Relaxed structures: P63/mmc Zr(10-10) on P63/mmc PtSb(10-11)

8 cells of Zr(10-10) on 5 of PtSb(10-11), with [1-213] along [4-51-3]; the film is strained by +1.8% and +1.2% in the plane and −1.0% along its normal. The learned potential PET-MAD placed the film on the substrate, for up to three pairs of terminations. DFT then relaxed up to 6 Å on each side of the interface, with the rest of the substrate held and the rest of the film rigid, and the same atoms of each slab alone.

The interface (Pt40Sb40Zr80), relaxed in r2SCAN+rVV10:
160
Lattice="-10.3999 -6.5919 0 10.3999 -6.5919 0 0 0 38.4" pbc="T T F"
Sb -2.083 -11.73 7.322
Sb 2.077 -11.73 7.322
Sb -4.163 -5.138 7.322
Sb -0.003 -5.138 7.322
Sb 4.157 -5.138 7.322
Pt -4.164 -9.967 7.779
Pt -0.004 -9.967 7.779
Pt 4.156 -9.967 7.779
Sb -6.244 -8.316 7.771
Sb -2.084 -8.316 7.771
Sb 2.076 -8.316 7.771
Sb 6.236 -8.316 7.771
Pt -2.084 -3.375 7.779
Pt 2.076 -3.375 7.779
Sb -0.004 -1.724 7.771
Pt -0.009 -12.448 9.052
Pt -6.249 -5.856 9.052
Pt -2.089 -5.856 9.052
Pt 2.071 -5.856 9.052
Pt 6.231 -5.856 9.052
Sb -4.159 -10.01 10.376
Sb 0.001 -10.01 10.376
Sb 4.161 -10.01 10.376
Sb -2.079 -3.418 10.376
Sb 2.081 -3.418 10.376
Pt -6.239 -8.206 10.545
Pt -2.079 -8.206 10.545
Pt 2.081 -8.206 10.545
Pt 6.241 -8.206 10.545
Pt 0.001 -1.615 10.545
Sb -8.322 -6.383 10.783
Sb -4.162 -6.383 10.783
Sb -0.003 -6.383 10.783
Sb 4.158 -6.383 10.783
Sb 8.317 -6.383 10.783
Pt -2.08 -10.53 12.09
Pt 2.08 -10.53 12.09
Pt -4.16 -3.938 12.09
Pt 0 -3.938 12.09
Pt 4.16 -3.938 12.09
Sb -6.23 -8.066 13.304
Sb 6.274 -7.986 13.313
Sb -0.028 -1.512 13.344
Sb -2.059 -8.066 13.408
Sb 2.055 -8.013 13.354
Pt -8.349 -6.303 13.405
Pt -4.185 -6.255 13.632
Pt 4.143 -6.228 13.59
Pt 8.405 -6.216 13.694
Sb -6.226 -4.369 13.744
Sb -0.017 -10.962 13.827
Pt -0.047 -6.143 13.78
Sb 6.272 -4.475 13.816
Sb -2.125 -4.428 13.885
Sb 2.063 -4.435 13.896
Pt 4.205 -8.569 15.035
Pt -4.153 -8.657 15.096
Pt 0.055 -8.581 15.051
Pt -2.08 -2.072 15.114
Pt 2.047 -2.014 15.056
Sb -8.334 -5.894 15.956
Sb -4.302 -6.225 16.337
Sb 3.931 -6.18 16.377
Sb -0.24 -6.326 16.513
Sb 8.618 -6.323 16.531
Pt -6.2 -4.353 16.471
Pt 5.898 -4.433 16.485
Pt -0.078 -10.831 16.602
Sb -6.374 -9.008 16.809
Sb 6.213 -8.998 16.822
Sb 0.043 -2.522 16.84
Sb -2.411 -9.696 17.552
Sb 2.095 -9.593 17.669
Pt -9.789 -6.665 17.974
Pt -2.427 -7.081 18.128
Pt 1.923 -6.955 18.143
Pt 6.484 -6.583 18.132
Pt -3.148 -4.482 18.122
Pt 2.422 -4.287 18.055
Pt -6.947 -6.519 18.161
Zr -0.434 -4.479 18.911
Zr 5.001 -4.279 19.103
Zr -5.666 -4.274 19.216
Zr -4.961 -7.678 19.282
Zr 4.39 -7.641 19.279
Zr -0.272 -10.956 19.397
Zr -0.255 -7.795 19.428
Zr 2.349 -2.19 19.708
Zr -0.592 -1.179 19.937
Zr -3.219 -2.392 19.968
Zr -8.244 -5.798 20.385
Zr 7.474 -5.799 20.42
Zr -2.787 -9.24 20.471
Zr 2.182 -9.184 20.532
Zr -2.849 -5.744 20.536
Zr 2.199 -5.551 20.472
Zr -5.644 -9.372 21.986
Zr -0.29 -3.123 21.965
Zr 4.919 -9.362 22.087
Zr -5.552 -6.081 22.118
Zr 4.851 -6.085 22.096
Zr -0.356 -12.47 22.271
Zr -0.347 -9.359 22.299
Zr -0.323 -6.094 22.259
Zr -8.236 -7.673 22.956
Zr 7.546 -7.683 22.961
Zr 2.297 -10.966 23.134
Zr -3.038 -10.941 23.127
Zr -3.025 -7.668 23.09
Zr 2.305 -7.635 23.102
Zr -2.977 -4.397 23.128
Zr 2.294 -4.404 23.154
Zr -0.356 -10.964 24.949
Zr -5.556 -7.668 24.949
Zr -0.356 -7.668 24.949
Zr 4.844 -7.668 24.949
Zr -5.556 -4.372 24.949
Zr -0.356 -4.372 24.949
Zr 4.844 -4.372 24.949
Zr -0.356 -1.076 24.949
Zr -2.956 -9.311 25.835
Zr 2.244 -9.311 25.835
Zr -8.156 -6.015 25.835
Zr -2.956 -6.015 25.835
Zr 2.244 -6.015 25.835
Zr 7.444 -6.015 25.835
Zr -2.956 -2.719 25.835
Zr 2.244 -2.719 25.835
Zr -0.358 -12.614 27.747
Zr -5.558 -9.319 27.747
Zr -0.358 -9.319 27.747
Zr 4.842 -9.319 27.747
Zr -5.558 -6.022 27.747
Zr -0.358 -6.023 27.747
Zr 4.842 -6.022 27.747
Zr -0.358 -2.727 27.747
Zr -2.962 -10.966 28.536
Zr 2.238 -10.966 28.536
Zr -8.162 -7.67 28.536
Zr -2.962 -7.67 28.536
Zr 2.238 -7.67 28.536
Zr 7.438 -7.67 28.536
Zr -2.962 -4.375 28.536
Zr 2.238 -4.375 28.536
Zr -0.358 -10.971 30.396
Zr -5.558 -7.675 30.396
Zr -0.358 -7.675 30.396
Zr 4.842 -7.675 30.396
Zr -5.558 -4.379 30.396
Zr -0.358 -4.379 30.396
Zr 4.842 -4.379 30.396
Zr -0.358 -1.083 30.396
Zr -2.96 -9.322 31.118
Zr 2.239 -9.322 31.118
Zr -8.161 -6.026 31.118
Zr -2.961 -6.026 31.118
Zr 2.239 -6.026 31.118
Zr 7.439 -6.026 31.118
Zr -2.96 -2.73 31.118
Zr 2.239 -2.73 31.118

The strained slab of P63/mmc Zr(10-10) alone (Zr80), relaxed in r2SCAN+rVV10:
80
Lattice="-10.3999 -6.5919 0 10.3999 -6.5919 0 0 0 25.6" pbc="T T F"
Zr -0.363 -11.117 6.981
Zr -5.568 -7.823 6.993
Zr 4.833 -7.822 6.997
Zr -0.369 -7.492 6.995
Zr -0.366 -4.526 6.982
Zr -5.564 -4.195 6.98
Zr 4.837 -4.198 6.984
Zr -0.366 -0.9 6.995
Zr -2.932 -9.304 7.775
Zr 2.204 -9.31 7.775
Zr -8.132 -6.008 7.774
Zr -2.998 -6.001 7.774
Zr 2.264 -6.008 7.775
Zr 7.406 -6.001 7.775
Zr -2.933 -2.712 7.775
Zr 2.204 -2.718 7.775
Zr -0.364 -9.305 9.639
Zr -5.565 -6.006 9.638
Zr 4.835 -6.008 9.638
Zr -0.364 -2.714 9.639
Zr -0.364 -12.599 9.673
Zr -5.564 -9.308 9.673
Zr 4.836 -9.309 9.673
Zr -0.365 -6.008 9.674
Zr -2.964 -10.95 10.484
Zr 2.235 -10.953 10.484
Zr -8.164 -7.657 10.479
Zr -2.964 -7.655 10.48
Zr 2.237 -7.657 10.48
Zr 7.436 -7.654 10.479
Zr -2.964 -4.359 10.484
Zr 2.235 -4.362 10.484
Zr -0.363 -10.956 12.389
Zr -5.563 -7.66 12.389
Zr -0.363 -7.66 12.389
Zr 4.837 -7.66 12.389
Zr -5.563 -4.364 12.389
Zr -0.363 -4.364 12.389
Zr 4.837 -4.364 12.389
Zr -0.363 -1.068 12.389
Zr -2.963 -9.303 13.274
Zr 2.237 -9.303 13.274
Zr -8.163 -6.007 13.274
Zr -2.963 -6.007 13.274
Zr 2.237 -6.007 13.274
Zr 7.437 -6.007 13.274
Zr -2.963 -2.711 13.274
Zr 2.237 -2.711 13.274
Zr -0.365 -12.606 15.186
Zr -5.565 -9.31 15.186
Zr -0.365 -9.31 15.186
Zr 4.835 -9.31 15.186
Zr -5.565 -6.014 15.186
Zr -0.365 -6.015 15.186
Zr 4.835 -6.014 15.186
Zr -0.365 -2.719 15.186
Zr -2.969 -10.958 15.975
Zr 2.231 -10.958 15.975
Zr -8.169 -7.662 15.975
Zr -2.969 -7.662 15.975
Zr 2.231 -7.662 15.975
Zr 7.431 -7.662 15.975
Zr -2.969 -4.367 15.975
Zr 2.231 -4.367 15.975
Zr -0.365 -10.963 17.835
Zr -5.565 -7.667 17.835
Zr -0.365 -7.667 17.835
Zr 4.835 -7.667 17.835
Zr -5.565 -4.371 17.835
Zr -0.365 -4.371 17.835
Zr 4.835 -4.371 17.835
Zr -0.365 -1.075 17.835
Zr -2.967 -9.314 18.557
Zr 2.232 -9.314 18.557
Zr -8.167 -6.018 18.557
Zr -2.967 -6.018 18.557
Zr 2.232 -6.018 18.557
Zr 7.432 -6.018 18.557
Zr -2.967 -2.722 18.557
Zr 2.232 -2.722 18.557

The interface (Pt40Sb40Zr80), relaxed in r2SCAN+rVV10:
160
Lattice="-10.3999 -6.5919 0 10.3999 -6.5919 0 0 0 38.4" pbc="T T F"
Pt -8.319 -7.635 7.379
Pt -4.159 -7.635 7.379
Pt 0.001 -7.635 7.379
Pt 4.161 -7.635 7.379
Pt 8.32 -7.635 7.379
Sb -2.07 -11.777 7.978
Sb 2.09 -11.777 7.978
Sb -4.15 -5.185 7.978
Sb 0.01 -5.185 7.978
Sb 4.17 -5.185 7.978
Pt -4.149 -10.154 8.433
Pt 0.011 -10.154 8.433
Pt 4.171 -10.154 8.433
Pt -2.069 -3.562 8.433
Pt 2.091 -3.562 8.433
Sb -6.235 -8.398 8.67
Sb -2.075 -8.398 8.67
Sb 2.085 -8.398 8.67
Sb 6.245 -8.398 8.67
Sb 0.005 -1.806 8.67
Pt -0.011 -12.457 9.892
Pt -6.251 -5.865 9.892
Pt -2.091 -5.865 9.892
Pt 2.069 -5.865 9.892
Pt 6.229 -5.865 9.892
Sb -4.158 -10.03 11.17
Sb 0.002 -10.03 11.17
Sb 4.162 -10.03 11.17
Sb -2.078 -3.438 11.17
Sb 2.082 -3.438 11.17
Pt -6.239 -8.206 11.386
Pt -2.079 -8.206 11.386
Pt 2.081 -8.206 11.386
Pt 6.241 -8.206 11.386
Pt 0.001 -1.614 11.386
Sb -8.323 -6.397 11.63
Sb -4.163 -6.397 11.63
Sb -0.003 -6.397 11.63
Sb 4.157 -6.397 11.63
Sb 8.317 -6.397 11.63
Pt -2.048 -10.53 12.92
Pt 2.082 -10.538 12.897
Pt -0.041 -3.968 12.892
Pt 4.204 -3.969 12.893
Pt -4.191 -3.937 12.919
Sb -6.187 -8.033 14.088
Sb -1.983 -8.034 14.121
Sb 6.144 -8.034 14.122
Sb -0.055 -1.442 14.089
Sb 2.082 -8.064 14.162
Pt -8.322 -6.273 14.383
Pt -4.113 -6.244 14.437
Pt 8.274 -6.244 14.44
Sb 2.081 -4.386 14.547
Sb 0.018 -11.064 14.615
Pt 0.058 -6.209 14.553
Pt 4.102 -6.209 14.556
Sb -6.257 -4.475 14.616
Sb -2.075 -4.468 14.644
Sb 6.236 -4.469 14.651
Pt 2.08 -2.051 15.749
Pt -4.055 -8.656 15.774
Pt -2.184 -2.067 15.773
Pt 0.076 -8.677 15.883
Pt 4.089 -8.68 15.885
Sb 0.181 -5.76 17.216
Sb 3.98 -5.754 17.22
Sb -8.322 -6.392 17.291
Sb -4.017 -6.2 17.256
Sb 8.174 -6.198 17.259
Pt 0.04 -11.253 17.36
Pt -6.282 -4.664 17.361
Sb -2.01 -9.253 17.474
Sb 6.175 -9.258 17.477
Sb -6.148 -8.89 17.486
Sb -0.091 -2.297 17.484
Sb 2.081 -9.294 17.754
Pt -2.084 -4.347 17.769
Pt 6.246 -4.337 17.761
Pt 2.079 -3.955 17.856
Zr -0.656 -7.267 19.483
Zr 4.816 -7.266 19.483
Zr -5.854 -6.792 19.518
Zr 10.01 -6.798 19.521
Zr -0.475 -10.285 19.84
Zr -5.77 -3.693 19.84
Zr 2.076 -11.653 19.95
Zr -0.33 -3.881 19.903
Zr 4.491 -3.889 19.904
Zr 2.081 -5.678 20.001
Zr 2.082 -1.927 19.961
Zr -3.307 -8.69 20.105
Zr -2.936 -2.099 20.108
Zr -3.081 -5.508 20.19
Zr 7.234 -5.506 20.189
Zr 2.077 -8.557 20.512
Zr -5.713 -8.577 22.171
Zr -0.489 -5.627 22.183
Zr 4.65 -5.63 22.188
Zr -0.523 -1.988 22.174
Zr -0.531 -12.036 22.251
Zr -0.584 -8.697 22.271
Zr 4.745 -8.695 22.271
Zr -5.705 -5.445 22.255
Zr 2.081 -3.748 22.645
Zr -3.203 -10.399 22.857
Zr -8.318 -7.043 22.855
Zr -3.033 -3.81 22.86
Zr 2.082 -10.371 22.95
Zr -3.132 -7.075 22.98
Zr 7.297 -7.077 22.98
Zr 2.08 -7.099 23.118
Zr -0.519 -10.367 24.896
Zr -5.719 -7.071 24.896
Zr -0.519 -7.071 24.896
Zr 4.681 -7.071 24.896
Zr -5.719 -3.775 24.896
Zr -0.519 -3.775 24.896
Zr 4.681 -3.775 24.896
Zr -0.519 -0.479 24.896
Zr -3.119 -8.714 25.781
Zr 2.081 -8.714 25.781
Zr -8.319 -5.419 25.781
Zr -3.119 -5.419 25.781
Zr 2.08 -5.419 25.781
Zr 7.28 -5.419 25.781
Zr -3.12 -2.123 25.781
Zr 2.08 -2.123 25.781
Zr -0.522 -12.018 27.693
Zr -5.722 -8.722 27.693
Zr -0.522 -8.722 27.693
Zr 4.678 -8.722 27.693
Zr -5.722 -5.426 27.693
Zr -0.522 -5.426 27.693
Zr 4.678 -5.426 27.693
Zr -0.522 -2.13 27.693
Zr -3.125 -10.37 28.482
Zr 2.075 -10.37 28.482
Zr -8.325 -7.074 28.482
Zr -3.125 -7.074 28.482
Zr 2.075 -7.074 28.482
Zr 7.275 -7.074 28.482
Zr -3.125 -3.778 28.482
Zr 2.075 -3.778 28.482
Zr -0.521 -10.374 30.342
Zr -5.721 -7.078 30.342
Zr -0.521 -7.078 30.342
Zr 4.679 -7.078 30.342
Zr -5.721 -3.782 30.342
Zr -0.521 -3.782 30.342
Zr 4.679 -3.782 30.342
Zr -0.521 -0.486 30.342
Zr -3.124 -8.725 31.064
Zr 2.076 -8.725 31.064
Zr -8.324 -5.429 31.064
Zr -3.124 -5.429 31.064
Zr 2.076 -5.429 31.064
Zr 7.276 -5.429 31.064
Zr -3.124 -2.133 31.064
Zr 2.076 -2.133 31.064
